Relaxed structures from a DFT study of the etch step (*O)2SiF(OH) + HCl(g) → (*O)2SiClF + H2O(g) (HCl replacing OH) on α-quartz SiO2(0001) with 9.7 geminal silanols per nm²

They can include metastable forms, forms that only their symmetry keeps from distorting, and reference structures, such as a clean host or a free molecule. Many lattices were held, and may come from another functional. Learned potentials proposed many of the starting structures, and made any amorphous part.

A slab (1 Cl, 1 F, 28 H, 83 O and 35 Si atoms), relaxed in r2SCAN+rVV10 with the first 56 atoms held:
148
Lattice="12.8783 0 0 -6.4392 11.153 0 0 0 25" pbc="T T F"
O 4.898 0.035 6
H 0.004 0.703 6.009
O 0.299 1.628 6
H 8.283 2.296 6.009
O 8.578 3.221 6
H 3.683 3.89 6.009
O 3.978 4.815 6
H -0.916 5.483 6.009
O -0.621 6.408 6
H 7.363 7.076 6.009
O 7.658 8.001 6
H 2.764 8.669 6.009
O 3.058 9.595 6
H -1.836 10.263 6.009
H 6.634 0.006 6.192
H 2.035 1.599 6.192
H 10.314 3.192 6.192
H 5.714 4.786 6.192
H 1.115 6.379 6.192
H -3.484 7.972 6.192
H 4.794 9.565 6.192
O 7.541 0.274 6.441
O 2.942 1.867 6.441
O -1.658 3.46 6.441
O 6.621 5.053 6.441
O 2.022 6.647 6.441
O -2.578 8.24 6.441
O 5.701 9.833 6.441
Si 4.106 0.968 7.098
Si -0.493 2.562 7.098
Si 7.786 4.155 7.098
Si 3.187 5.748 7.098
Si -1.413 7.341 7.098
Si 6.866 8.935 7.098
Si 2.267 10.528 7.098
O 9.677 0.513 7.697
O 5.077 2.107 7.697
O 0.478 3.7 7.697
O 8.757 5.293 7.697
O 4.157 6.887 7.697
O -0.442 8.48 7.697
O -5.042 10.073 7.697
O -0.869 1.538 8.291
O 7.41 3.131 8.291
O 2.81 4.724 8.291
O -1.789 6.317 8.291
O 6.49 7.911 8.291
O 1.891 9.504 8.291
O -2.709 11.097 8.291
Si 10.744 0.739 8.89
Si 6.144 2.333 8.89
Si 1.545 3.926 8.89
Si -3.054 5.519 8.89
Si 5.225 7.113 8.89
Si 0.625 8.706 8.89
Si -3.974 10.299 8.89
O 6.627 0.91 9.473
O 2.029 2.518 9.513
O 10.293 4.101 9.495
O 5.692 5.688 9.477
O 1.094 7.285 9.484
O -3.495 8.885 9.493
O 4.81 10.471 9.459
O 10.058 1.564 10.092
O 5.464 3.158 10.099
O 0.852 4.769 10.089
O 9.15 6.369 10.098
O 4.539 7.945 10.091
O -0.061 9.534 10.094
O -4.656 11.134 10.093
Si 1.733 1.47 10.711
Si 10.007 3.057 10.697
Si 5.416 4.657 10.689
Si 0.821 6.261 10.703
Si -3.765 7.862 10.715
Si 4.495 9.449 10.668
Si -0.111 11.033 10.681
O 4.857 0.096 11.311
O 8.535 3.251 11.335
O 3.023 9.7 11.275
O 0.265 1.675 11.351
O 3.957 4.849 11.357
O -0.612 6.498 11.413
O 7.67 8.103 11.407
O 7.433 0.105 11.838
O -1.745 3.283 11.836
O 6.557 4.904 11.808
O 1.973 6.495 11.813
O -2.625 8.107 11.84
O 5.602 9.669 11.824
O 2.848 1.665 11.873
Si 2.338 10.597 12.433
Si 4.166 0.963 12.484
Si -0.446 2.583 12.487
Si 7.849 4.194 12.456
Si 3.261 5.791 12.472
Si -1.333 7.425 12.529
Si 6.897 9.008 12.507
O 9.802 0.575 12.938
O 8.953 5.261 12.943
O 5.222 2.046 13.034
O 0.624 3.684 12.987
O 4.342 6.868 12.981
O -0.295 8.522 13.094
O -4.984 10.159 13.056
O 3.764 0.024 13.744
O 1.978 9.677 13.709
O -0.874 1.725 13.785
O 7.389 3.37 13.765
O 2.797 4.952 13.775
O -1.818 6.572 13.814
O 6.473 8.141 13.801
Si 10.718 0.853 14.258
Si 6.168 2.448 14.289
Si 1.539 4.065 14.266
Si -3.051 5.625 14.26
Si 5.243 7.21 14.288
Si 0.741 8.831 14.307
Si -3.966 10.382 14.279
O 4.902 10.702 14.942
O 6.954 1.238 15.012
O 2.296 2.822 14.988
O -2.302 4.393 14.987
O 6.024 5.953 14.953
O 1.428 7.533 14.985
H -3.883 8.143 15.016
O -3.482 9.05 15.045
H 6.608 0.344 15.228
H 10.185 3.505 15.155
H 5.611 5.092 15.174
H 7.886 6.251 15.217
O 8.834 6.499 15.229
H 0.99 6.672 15.161
H 4.465 9.858 15.151
H 8.875 1.614 15.28
O 9.831 1.81 15.252
H 1.833 2.031 15.296
H 4.294 3.172 15.289
O 5.25 3.355 15.299
H -0.342 4.774 15.269
O 0.617 4.959 15.276
H 3.345 7.808 15.309
O 4.296 8.028 15.333
F 1.765 0.165 15.356
O 0.033 9.811 15.403
H -0.48 9.411 16.13
H -2.651 8.81 16.456
Cl -1.868 8.498 17.479

A slab (1 Cl, 1 F, 26 H, 82 O and 35 Si atoms), relaxed in r2SCAN+rVV10 with the first 56 atoms held:
145
Lattice="12.8783 0 0 -6.4392 11.153 0 0 0 25" pbc="T T F"
O 4.898 0.035 6
H 0.004 0.703 6.009
O 0.299 1.628 6
H 8.283 2.296 6.009
O 8.578 3.221 6
H 3.683 3.89 6.009
O 3.978 4.815 6
H -0.916 5.483 6.009
O -0.621 6.408 6
H 7.363 7.076 6.009
O 7.658 8.001 6
H 2.764 8.669 6.009
O 3.058 9.595 6
H -1.836 10.263 6.009
H 6.634 0.006 6.192
H 2.035 1.599 6.192
H 10.314 3.192 6.192
H 5.714 4.786 6.192
H 1.115 6.379 6.192
H -3.484 7.972 6.192
H 4.794 9.565 6.192
O 7.541 0.274 6.441
O 2.942 1.867 6.441
O -1.658 3.46 6.441
O 6.621 5.053 6.441
O 2.022 6.647 6.441
O -2.578 8.24 6.441
O 5.701 9.833 6.441
Si 4.106 0.968 7.098
Si -0.493 2.562 7.098
Si 7.786 4.155 7.098
Si 3.187 5.748 7.098
Si -1.413 7.341 7.098
Si 6.866 8.935 7.098
Si 2.267 10.528 7.098
O 9.677 0.513 7.697
O 5.077 2.107 7.697
O 0.478 3.7 7.697
O 8.757 5.293 7.697
O 4.157 6.887 7.697
O -0.442 8.48 7.697
O -5.042 10.073 7.697
O -0.869 1.538 8.291
O 7.41 3.131 8.291
O 2.81 4.724 8.291
O -1.789 6.317 8.291
O 6.49 7.911 8.291
O 1.891 9.504 8.291
O -2.709 11.097 8.291
Si 10.744 0.739 8.89
Si 6.144 2.333 8.89
Si 1.545 3.926 8.89
Si -3.054 5.519 8.89
Si 5.225 7.113 8.89
Si 0.625 8.706 8.89
Si -3.974 10.299 8.89
O 6.621 0.91 9.478
O 2.037 2.512 9.489
O 10.302 4.105 9.495
O 5.703 5.69 9.474
O 1.075 7.28 9.485
O -3.496 8.884 9.492
O 4.792 10.471 9.472
O 10.059 1.569 10.091
O 5.468 3.162 10.1
O 0.859 4.759 10.096
O 9.141 6.366 10.093
O 4.541 7.945 10.093
O -0.059 9.536 10.095
O -4.648 11.134 10.098
Si 1.741 1.477 10.694
Si 10.022 3.062 10.701
Si 5.431 4.663 10.691
Si 0.813 6.252 10.704
Si -3.766 7.858 10.712
Si 4.496 9.445 10.684
Si -0.105 11.032 10.687
O 4.868 0.092 11.335
O 0.279 1.683 11.338
O 8.556 3.265 11.347
O 3.031 9.675 11.322
O 3.971 4.866 11.352
O -0.622 6.452 11.422
O 7.675 8.109 11.408
O 7.447 0.106 11.836
O 2.864 1.695 11.847
O -1.721 3.28 11.83
O 6.572 4.908 11.809
O 1.973 6.506 11.802
O -2.621 8.09 11.832
O 5.618 9.674 11.825
Si 4.181 1.01 12.469
Si -0.425 2.583 12.487
Si 7.869 4.212 12.466
Si 3.274 5.821 12.456
Si -1.351 7.382 12.532
Si 6.905 9.004 12.516
Si 2.337 10.594 12.459
O 9.81 0.566 12.959
O 5.245 2.083 13.013
O 0.662 3.667 12.991
O 8.968 5.283 12.959
O 4.347 6.906 12.96
O -0.299 8.487 13.064
O -4.966 10.159 13.058
O 3.74 0.118 13.763
O -0.835 1.686 13.763
O 7.412 3.376 13.77
O 2.817 4.99 13.766
O -1.839 6.57 13.839
O 6.48 8.143 13.806
O 1.937 9.711 13.754
Si 10.766 0.816 14.256
Si 6.187 2.46 14.285
Si 1.566 4.101 14.262
Si -2.985 5.503 14.284
Si 5.248 7.211 14.282
Si 0.702 8.825 14.293
Si -4.021 10.532 14.29
O -2.058 4.254 14.762
O 6.006 5.942 14.933
O 4.964 10.653 14.904
O 6.958 1.229 14.99
O 2.344 2.889 15.017
O 1.416 7.556 14.991
H 10.408 3.428 15.101
H 4.518 9.82 15.141
H 6.58 0.35 15.198
H -0.342 4.766 15.182
H 5.589 5.087 15.165
H 0.987 6.687 15.162
F 1.62 0.333 15.277
H 8.949 1.608 15.304
O 9.912 1.755 15.295
H 1.863 2.12 15.348
H 4.299 3.17 15.275
O 5.259 3.341 15.305
O 0.614 4.984 15.251
H 7.999 6.079 15.335
H 3.344 7.819 15.294
O 4.296 8.029 15.326
Cl -3.446 8.973 15.434
O -0.115 9.775 15.355
O 8.95 5.974 15.503
H -1.034 9.535 15.532
